Relaxed surfaces of ZrTiSi2 (Pmn21)

Miller indices refer to the conventional cell with roughly a = 3.7 Å, b = 6.8 Å, c = 5.2 Å. A slab's termination, or an adsorbate's site, needn't be the most stable one. Unless it was free, the lattice is the bulk crystal's, which may come from another functional.

A (011) slab (12 Si, 6 Ti and 6 Zr atoms), relaxed in RPBE with the first 12 atoms held:
24
Lattice="3.7473 0 0 0 8.5847 0 0 0 26.3772" pbc="T T F"
Si 1.874 4.269 6.338
Ti 0 2.363 6.523
Si 0 8.304 6.451
Si 1.874 0.896 7.441
Si 0 4.633 7.854
Zr 1.874 6.636 7.859
Ti 1.874 3.107 8.965
Zr 0 0.41 9.365
Ti 0 5.496 10.393
Si 1.874 7.339 10.51
Si 0 2.736 10.747
Si 1.874 4.104 11.556
Zr 1.874 1.185 12.047
Si 0 7.766 12.036
Ti 1.874 6.269 13.065
Zr 0 3.573 13.52
Ti 0 0.086 14.533
Si 1.874 1.928 14.689
Si 0 5.907 14.878
Si 1.874 7.218 15.618
Zr 1.874 4.414 16.16
Si 0 2.328 16.32
Ti 1.874 0.692 17.057
Zr 0 6.993 17.491

A (011) slab with Cl added as an adsorbate (1 Cl, 24 Si, 12 Ti and 12 Zr atoms), relaxed in RPBE with the first 24 atoms held:
49
Lattice="7.4946 0 0 0 8.5847 0 0 0 26.3772" pbc="T T F"
Si 1.874 4.269 6.338
Si 5.621 4.269 6.338
Ti 0 2.363 6.523
Ti 3.747 2.363 6.523
Si 0 8.304 6.451
Si 3.747 8.304 6.451
Si 1.874 0.896 7.441
Si 5.621 0.896 7.441
Si 0 4.633 7.854
Si 3.747 4.633 7.854
Zr 1.874 6.636 7.859
Zr 5.621 6.636 7.859
Ti 1.874 3.107 8.965
Ti 5.621 3.107 8.965
Zr 0 0.41 9.365
Zr 3.747 0.41 9.365
Ti 0 5.496 10.393
Ti 3.747 5.496 10.393
Si 1.874 7.339 10.51
Si 5.621 7.339 10.51
Si 0 2.736 10.747
Si 3.747 2.736 10.747
Si 1.874 4.104 11.556
Si 5.621 4.104 11.556
Zr 1.874 1.184 12.049
Zr 5.621 1.185 12.047
Si 0 7.765 12.036
Si 3.747 7.765 12.036
Ti 1.874 6.27 13.074
Ti 5.621 6.269 13.071
Zr 0.001 3.582 13.52
Zr 3.746 3.582 13.52
Ti 0.002 0.095 14.528
Ti 3.745 0.095 14.528
Si 1.874 1.933 14.681
Si 5.621 1.931 14.681
Si 3.75 5.913 14.884
Si 7.492 5.913 14.884
Si 1.874 7.241 15.622
Si 5.621 7.231 15.602
Zr 1.874 4.421 16.162
Zr 5.621 4.414 16.164
Si 0.006 2.331 16.311
Si 3.741 2.331 16.311
Ti 5.621 0.701 17.037
Ti 1.874 0.72 17.093
Zr 3.761 7.004 17.501
Zr 7.48 7.004 17.501
Cl 1.874 7.889 19.245

A (011) slab with Cl added as an adsorbate (1 Cl, 24 Si, 12 Ti and 12 Zr atoms), relaxed in RPBE with the first 24 atoms held:
49
Lattice="7.4946 0 0 0 8.5847 0 0 0 26.3772" pbc="T T F"
Si 1.874 4.269 6.338
Si 5.621 4.269 6.338
Ti 0 2.363 6.523
Ti 3.747 2.363 6.523
Si 0 8.304 6.451
Si 3.747 8.304 6.451
Si 1.874 0.896 7.441
Si 5.621 0.896 7.441
Si 0 4.633 7.854
Si 3.747 4.633 7.854
Zr 1.874 6.636 7.859
Zr 5.621 6.636 7.859
Ti 1.874 3.107 8.965
Ti 5.621 3.107 8.965
Zr 0 0.41 9.365
Zr 3.747 0.41 9.365
Ti 0 5.496 10.393
Ti 3.747 5.496 10.393
Si 1.874 7.339 10.51
Si 5.621 7.339 10.51
Si 0 2.736 10.747
Si 3.747 2.736 10.747
Si 1.874 4.104 11.556
Si 5.621 4.104 11.556
Zr 1.874 1.185 12.049
Zr 5.621 1.182 12.049
Si 0 7.767 12.039
Si 3.747 7.767 12.039
Ti 1.874 6.273 13.066
Ti 5.621 6.264 13.069
Zr 0.003 3.579 13.515
Zr 3.744 3.579 13.515
Ti 0.003 0.1 14.544
Ti 3.744 0.1 14.544
Si 1.874 1.942 14.689
Si 5.621 1.953 14.685
Si 0.002 5.911 14.877
Si 3.745 5.911 14.877
Si 1.874 7.239 15.639
Si 5.621 7.231 15.601
Zr 1.874 4.424 16.139
Zr 5.621 4.423 16.188
Si 0.003 2.341 16.323
Si 3.744 2.341 16.323
Ti 5.621 0.701 17.03
Ti 1.874 0.723 17.08
Zr 3.769 6.909 17.506
Zr 7.473 6.909 17.506
Cl 5.621 5.506 18.883
